Relaxed structures: Fm-3m Pt(100) on Pnma FeB(001)

2 cells of Pt(100) on 1 of FeB(001), with [011] along [010]; the film is strained by +4.8% and −1.6% in the plane and −2.9% along its normal. The learned potential PET-MAD placed the film on the substrate, for up to three pairs of terminations. DFT then relaxed up to 6 Å on each side of the interface, with the rest of the substrate held and the rest of the film rigid, and the same atoms of each slab alone.

The interface (12 B, 12 Fe and 12 Pt atoms), relaxed in r2SCAN+rVV10:
36
Lattice="2.9157 0 0 0 5.4772 0 0 0 35.84" pbc="T T F"
Fe 2.187 3.719 6.658
B 0.729 5.282 6.676
B 2.187 0.195 7.607
Fe 0.729 1.758 7.625
B 2.187 2.934 8.71
Fe 0.729 4.497 8.691
B 0.729 2.543 9.641
Fe 2.187 0.98 9.659
Fe 2.187 3.719 10.725
B 0.729 5.282 10.743
B 2.187 0.195 11.675
Fe 0.729 1.758 11.693
B 2.187 2.934 12.777
Fe 0.729 4.497 12.759
Fe 2.186 0.997 13.74
B 0.729 2.547 13.708
Fe 2.186 3.701 14.79
B 0.728 5.29 14.8
B 2.186 0.193 15.728
Fe 0.728 1.773 15.798
Fe 0.728 4.521 16.772
B 2.185 2.994 16.871
Fe 2.185 0.968 17.807
B 0.728 2.765 17.834
Pt 0.726 4.752 19.389
Pt 0.726 2.008 19.727
Pt 2.183 0.631 21.576
Pt 2.183 3.441 21.552
Pt 0.724 2.05 23.473
Pt 0.724 4.784 23.486
Pt 2.182 0.684 25.371
Pt 2.182 3.422 25.371
Pt 0.726 2.052 27.277
Pt 0.726 4.791 27.277
Pt 2.185 0.684 29.138
Pt 2.185 3.423 29.138

The slab of Pnma FeB(001) alone (12 B and 12 Fe atoms), relaxed in r2SCAN+rVV10:
24
Lattice="2.9157 0 0 0 5.4772 0 0 0 25.6" pbc="T T F"
Fe 2.187 3.719 7.232
B 0.729 5.282 7.25
B 2.187 0.195 8.182
Fe 0.729 1.758 8.2
B 2.187 2.934 9.284
Fe 0.729 4.497 9.266
Fe 2.187 0.98 10.233
B 0.729 2.543 10.215
Fe 2.187 3.719 11.299
B 0.729 5.282 11.317
B 2.187 0.195 12.249
Fe 0.729 1.758 12.267
Fe 0.729 4.497 13.333
B 2.187 2.934 13.351
Fe 2.187 0.987 14.312
B 0.729 2.541 14.276
Fe 2.187 3.694 15.366
B 0.729 5.294 15.366
B 2.187 0.181 16.302
Fe 0.729 1.773 16.338
Fe 0.729 4.493 17.354
B 2.187 3.083 17.846
Fe 2.187 0.986 18.293
B 0.729 2.529 18.336

The strained slab of Fm-3m Pt(100) alone (12 Pt atoms), relaxed in r2SCAN+rVV10:
12
Lattice="2.9157 0 0 0 5.4772 0 0 0 23.04" pbc="T T F"
Pt 0.723 2.098 6.812
Pt 0.723 4.836 6.812
Pt 2.181 0.728 8.675
Pt 2.181 3.467 8.674
Pt 0.722 2.097 10.569
Pt 0.722 4.836 10.569
Pt 2.18 0.728 12.471
Pt 2.18 3.466 12.471
Pt 0.725 2.096 14.377
Pt 0.725 4.835 14.377
Pt 2.184 0.728 16.238
Pt 2.184 3.467 16.238

The interface (12 B, 12 Fe and 12 Pt atoms), relaxed in r2SCAN+rVV10:
36
Lattice="2.9157 0 0 0 5.4772 0 0 0 35.84" pbc="T T F"
Fe 2.187 0.98 6.671
B 0.729 2.543 6.653
Fe 2.187 3.719 7.737
B 0.729 5.282 7.755
B 2.187 0.195 8.687
Fe 0.729 1.758 8.705
B 2.187 2.934 9.789
Fe 0.729 4.497 9.771
Fe 2.187 0.98 10.739
B 0.729 2.543 10.721
Fe 2.187 3.719 11.805
B 0.729 5.282 11.823
B 2.187 0.195 12.754
Fe 0.729 1.758 12.772
B 2.187 2.946 13.84
Fe 0.729 4.508 13.845
Fe 2.187 1.003 14.823
B 0.729 2.566 14.77
Fe 2.187 3.694 15.882
B 0.729 5.303 15.89
Fe 0.729 1.817 16.813
B 2.187 0.201 16.854
Fe 0.729 4.427 17.837
B 2.187 2.865 17.944
Pt 2.187 0.969 18.975
Pt 2.187 3.671 19.818
Pt 0.729 5.197 21.516
Pt 0.729 2.335 21.618
Pt 2.187 0.997 23.49
Pt 2.187 3.757 23.485
Pt 0.729 2.366 25.382
Pt 0.729 5.104 25.382
Pt 2.189 0.995 27.288
Pt 2.189 3.734 27.288
Pt 0.733 2.366 29.149
Pt 0.733 5.105 29.149

The slab of Pnma FeB(001) alone (12 B and 12 Fe atoms), relaxed in r2SCAN+rVV10:
24
Lattice="2.9157 0 0 0 5.4772 0 0 0 25.6" pbc="T T F"
Fe 2.187 0.98 7.183
B 0.729 2.543 7.165
Fe 2.187 3.719 8.249
B 0.729 5.282 8.267
B 2.187 0.195 9.198
Fe 0.729 1.758 9.216
B 2.187 2.934 10.3
Fe 0.729 4.497 10.282
B 0.729 2.543 11.232
Fe 2.187 0.98 11.25
Fe 2.187 3.719 12.316
B 0.729 5.282 12.334
B 2.187 0.195 13.266
Fe 0.729 1.758 13.284
B 2.187 2.936 14.345
Fe 0.729 4.528 14.347
B 0.729 2.563 15.273
Fe 2.187 0.988 15.353
Fe 2.187 3.745 16.335
B 0.729 5.327 16.457
B 2.187 0.178 17.404
Fe 0.729 1.813 17.381
B 2.187 2.942 18.305
Fe 0.729 4.306 18.35
